Relaxed structures: PtAgF6

Hydrostatic pressure was applied to PtAgF6. The atoms and the lattice relaxed at each pressure.

PtAgF6 (R-3), relaxed in PBEsol (GPAW):
{"group": "R-3", "cell": {"a": 5.107, "c": 14.607}, "sites": [["Ag", "3a", 0, 0, 0], ["F", "18f", 0.0184, 0.3719, 0.0899], ["Pt", "3b", 0, 0, 0.5]]}

PtAgF6 (R-3), relaxed in LDA (SIESTA):
{"group": "R-3", "cell": {"a": 4.904, "c": 14.283}, "sites": [["Ag", "3a", 0, 0, 0], ["F", "18f", 0.0043, 0.6255, 0.9114], ["Pt", "3b", 0, 0, 0.5]]}

PtAgF6 (R-3), at 4 GPa, relaxed in r2SCAN (VASP):
{"group": "R-3", "cell": {"a": 4.929, "c": 14.33}, "sites": [["Ag", "3a", 0, 0, 0], ["F", "18f", 0.0035, 0.6289, 0.9117], ["Pt", "3b", 0, 0, 0.5]]}

PtAgF6 (R-3), at 4 GPa, relaxed in PBEsol (GPAW):
{"group": "R-3", "cell": {"a": 4.927, "c": 14.315}, "sites": [["Ag", "3a", 0, 0, 0], ["F", "18f", 0.0006, 0.3736, 0.9113], ["Pt", "3b", 0, 0, 0.5]]}

PtAgF6 (R-3), at 4 GPa, relaxed in LDA (SIESTA):
{"group": "R-3", "cell": {"a": 4.832, "c": 13.903}, "sites": [["Ag", "3a", 0, 0, 0], ["F", "18f", 0.0136, 0.3886, 0.9125], ["Pt", "3b", 0, 0, 0.5]]}

PtAgF6 (R-3), at 8 GPa, relaxed in r2SCAN (VASP):
{"group": "R-3", "cell": {"a": 4.873, "c": 13.932}, "sites": [["Ag", "3a", 0, 0, 0], ["F", "18f", 0.0119, 0.6284, 0.9126], ["Pt", "3b", 0, 0, 0.5]]}

PtAgF6 (R-3), at 8 GPa, relaxed in PBEsol (GPAW):
{"group": "R-3", "cell": {"a": 4.857, "c": 13.944}, "sites": [["Ag", "3a", 0, 0, 0], ["F", "18f", 0.0097, 0.3833, 0.9122], ["Pt", "3b", 0, 0, 0.5]]}

PtAgF6 (R-3), at 8 GPa, relaxed in LDA (SIESTA):
{"group": "R-3", "cell": {"a": 4.799, "c": 13.52}, "sites": [["Ag", "3a", 0, 0, 0], ["F", "18f", 0.0199, 0.3947, 0.9131], ["Pt", "3b", 0, 0, 0.5]]}

PtAgF6 (R-3), at 12 GPa, relaxed in r2SCAN (VASP):
{"group": "R-3", "cell": {"a": 4.846, "c": 13.522}, "sites": [["Ag", "3a", 0, 0, 0], ["F", "18f", 0.0182, 0.3897, 0.9131], ["Pt", "3b", 0, 0, 0.5]]}

PtAgF6 (R-3), at 12 GPa, relaxed in PBEsol (GPAW):
{"group": "R-3", "cell": {"a": 4.821, "c": 13.57}, "sites": [["Ag", "3a", 0, 0, 0], ["F", "18f", 0.016, 0.3898, 0.9129], ["Pt", "3b", 0, 0, 0.5]]}

PtAgF6 (R-3), at 12 GPa, relaxed in LDA (SIESTA):
{"group": "R-3", "cell": {"a": 4.788, "c": 13.084}, "sites": [["Ag", "3a", 0, 0, 0], ["F", "18f", 0.0256, 0.6261, 0.9134], ["Pt", "3b", 0, 0, 0.5]]}
